Relaxed structures from a DFT study of an O vacancy near the interface of orthorhombic Hf0.5Zr0.5O2(100) on amorphous SiO2

They can include metastable forms and reference structures, such as a clean host or a free molecule. Learned potentials proposed many of the starting structures, and made any amorphous part.

A reaction's end (HHf25O173Si37Zr25, charge +1), relaxed in HSE06:
261
Lattice="11.3069 0 0 0.0483 11.343 0 0 0 25.8547" pbc="T T T"
O 9.695 7.999 0.048
O 2.891 6.016 0.121
O 11.213 10.257 0.072
O 6.741 1.088 0.186
O 4.963 7.655 0.228
O 9.316 1.91 0.29
O 0.365 6.805 0.31
O 7.28 8.863 0.274
O 4.897 4.152 0.409
O 2.464 10.946 0.385
Zr 2.412 1.848 0.959
Zr 9.121 4.147 0.971
Hf 1.109 4.998 0.96
Hf 3.573 9.322 1.07
Zr 11.302 8.599 1.23
Zr 4.646 5.859 1.298
Zr 6.841 10.71 1.288
Hf 10.463 0.617 1.444
Hf 5.91 2.806 1.377
Hf 8.228 7.413 1.425
O 4.24 1.635 1.786
O 10.921 3.74 1.85
O 8.793 10.772 1.76
O 6.586 6.224 1.884
O 1.877 8.48 1.887
O 7.687 3.348 2.443
O 2.019 3.419 2.443
O 5.318 10.107 2.398
O 0.934 1.109 2.458
O 3.18 5.602 2.633
O 8.888 5.63 2.601
O 9.905 7.949 2.583
O 4.165 7.929 2.664
O 11.03 10.25 2.703
O 6.475 1.042 2.755
O 0.703 6.189 2.93
O 5.289 4.077 3.003
O 7.49 8.72 2.969
O 3.02 10.764 3.03
O 9.798 1.656 3.105
Zr 4.593 0.53 3.619
Zr 0.259 2.869 3.62
Zr 2.427 7.349 3.618
Zr 7.059 5.139 3.663
Zr 9.271 9.717 3.737
Hf 7.954 1.837 4.027
Hf 3.43 4.103 4.014
Hf 10.311 6.324 4.029
Hf 5.656 8.613 3.967
Hf 1.263 10.903 3.987
O 3.521 2.019 4.466
O 10.359 4.271 4.529
O 5.844 6.562 4.485
O 1.268 8.82 4.507
O 8.119 11.133 4.537
O 0.523 1.305 5.028
O 5.08 10.368 5.024
O 7.309 3.585 5.065
O 2.769 5.84 5.111
O 9.584 8.119 5.067
O 1.692 3.574 5.234
O 8.484 5.849 5.229
O 6.209 1.32 5.348
O 3.962 8.104 5.271
O 10.732 10.401 5.279
O 4.699 4.292 5.71
O 0.205 6.561 5.716
O 6.984 8.852 5.668
O 2.495 11.121 5.711
O 9.19 2.057 5.755
Zr 2.321 1.825 6.282
Zr 9.12 4.107 6.301
Zr 4.586 6.366 6.282
Zr 0.089 8.655 6.273
Zr 6.867 10.914 6.287
Hf 10.377 0.66 6.61
Hf 8.131 7.456 6.594
Hf 3.661 9.707 6.611
Hf 5.868 2.909 6.663
Hf 1.374 5.161 6.656
O 6.433 6.278 7.121
O 1.933 8.603 7.14
O 4.143 1.786 7.191
O 10.957 4.021 7.177
O 8.688 10.877 7.184
O 0.837 1.167 7.593
O 9.904 7.991 7.644
O 5.413 10.27 7.644
O 7.637 3.47 7.723
O 3.153 5.695 7.689
O 8.782 5.725 7.846
O 11.047 10.25 7.829
O 1.998 3.429 7.943
O 4.28 8.017 7.877
O 6.532 1.196 7.985
O 0.772 6.312 8.338
O 7.533 8.614 8.324
O 9.788 1.796 8.422
O 5.257 4.004 8.421
O 3.082 10.863 8.37
Zr 0.193 2.914 8.947
Zr 6.951 5.255 8.909
Zr 2.513 7.466 8.877
Zr 9.237 9.775 8.88
Zr 4.755 0.673 8.952
Hf 1.235 10.858 9.142
Hf 10.223 6.456 9.173
Hf 7.945 1.963 9.345
Hf 3.436 4.074 9.348
Hf 5.718 8.742 9.283
O 5.724 6.651 9.698
O 1.237 8.809 9.662
O 10.334 4.394 9.823
O 3.56 2.006 9.998
O 8.323 11.319 9.98
O 0.667 1.251 10.103
O 9.617 8.195 10.23
O 5.204 10.509 10.227
O 2.754 5.868 10.257
O 7.324 3.745 10.415
O 8.432 6.011 10.404
O 10.734 10.418 10.362
O 6.217 1.496 10.631
O 1.628 3.585 10.637
O 3.91 8.242 10.566
O 7.039 8.996 10.947
O 11.332 6.596 11.006
O 9.187 2.257 11.139
O 4.678 4.344 11.052
O 2.298 10.882 11.13
Zr 4.478 6.444 11.446
Zr 0.137 8.704 11.432
Zr 2.203 1.584 11.507
Zr 9.073 4.316 11.479
Hf 9.998 0.455 11.66
Zr 6.761 11.005 11.669
Hf 1.254 5.318 11.847
Hf 8.245 7.6 11.824
Hf 5.926 3.085 12.092
O 6.404 6.414 12.171
O 1.811 8.274 12.31
Hf 3.347 9.526 12.326
O 10.898 4.042 12.503
O 0.295 1.528 12.602
O 8.473 11.168 12.593
O 3.017 5.873 12.835
O 9.902 8.225 12.876
O 10.979 10.376 12.944
O 3.476 1.058 12.989
O 8.806 5.848 12.995
O 6.095 1.306 13.13
O 5.163 10.433 13.059
O 7.47 3.848 13.231
O 4.632 7.782 13.195
O 1.932 3.316 13.291
Si 0.32 2.922 13.388
O 7.309 8.329 13.533
O 4.581 3.482 13.588
Si 6.123 7.29 13.573
Si 4.803 0.54 13.763
O 0.816 5.882 13.787
Si 10.337 9.325 14.003
Si 7.811 5.203 14.111
O 2.697 9.901 14.199
Si 2.289 6.179 14.326
Si 3.211 3.573 14.385
O 6.512 6.075 14.628
O 11.07 2.745 14.848
O 0.279 8.773 14.852
O 9.18 9.623 15.103
O 2.933 4.952 15.174
O 2.507 7.492 15.223
Si 1.855 8.982 15.203
O 4.786 0.658 15.398
O 2.967 2.446 15.53
O 8.691 5.025 15.484
O 0.322 0.323 15.965
Si 11.065 1.809 16.147
Si 4.184 1.818 16.368
O 9.492 1.682 16.547
O 5.278 3.034 16.592
O 9.432 7.408 16.567
Si 9.158 9.027 16.607
Si 9.419 5.831 16.669
O 1.74 9.611 16.724
O 10.743 5.052 17.131
Si 0.491 10.543 17.154
O 0.527 2.663 17.299
O 7.718 9.245 17.369
O 10.389 9.736 17.385
O 7.667 3.224 17.69
H 8.206 4.433 17.845
O 3.719 1.39 17.869
Si 6.057 3.522 17.898
Si 9.007 2.284 17.965
Si 10.923 3.732 18.111
O 8.484 5.439 18.056
O 6.022 5.121 18.251
O 0.626 0.082 18.512
Si 7.043 8.976 18.84
O 8.53 1.049 18.855
O 5.601 2.637 19.145
Si 7.212 5.874 19.088
O 7.432 7.433 19.178
O 5.445 8.95 19.174
Si 4.251 1.756 19.369
O 0.306 4.186 19.477
O 1.117 6.738 19.659
O 0.873 9.341 19.835
O 7.68 10.07 19.828
Si 0.364 10.843 19.994
Si 8.581 0.003 20.085
O 4.662 0.411 20.123
O 10.107 10.818 20.319
O 3.315 2.579 20.404
Si 0.989 5.305 20.409
O 3.15 8.303 20.412
O 7.416 5.133 20.482
Si 1.554 8.066 20.488
Si 4.708 8.627 20.612
O 2.486 4.938 20.835
O 1.012 0.36 21.148
O 5 4.413 21.183
O 8.118 0.834 21.354
Si 3.512 3.861 21.415
O 5.402 7.365 21.357
Si 4.66 0.051 21.71
Si 6.5 4.582 21.728
O 4.941 9.809 21.687
O 0.113 5.468 21.753
O 0.921 7.937 21.975
O 7.119 3.17 22.152
O 3.27 0.394 22.391
Si 7.238 1.593 22.438
O 5.794 0.886 22.494
Si 1.695 0.612 22.583
Si 0.404 6.65 22.836
O 6.471 5.661 22.928
Si 5.524 6.985 22.94
O 3.334 3.661 23.012
O 1.387 2.1 23.139
O 4.095 6.733 23.618
O 10.377 6.809 23.713
O 1.233 10.895 23.699
O 8.062 1.446 23.813
O 1.627 6.319 23.81
O 6.241 8.179 23.78
Si 2.477 2.842 24.135
Si 2.844 6.989 24.658
O 3.294 1.744 24.966
O 2.698 8.509 25.168
Si 7.928 1.935 25.319
Si 10.196 6.466 25.304
Si 5.909 8.68 25.27
Si 1.149 11.094 25.287
O 1.85 3.589 25.482
O 10.688 4.827 25.547
O 5.236 10.107 25.628
O 7.444 3.434 25.672
O 0.592 1.22 25.788
O 8.648 5.916 25.847
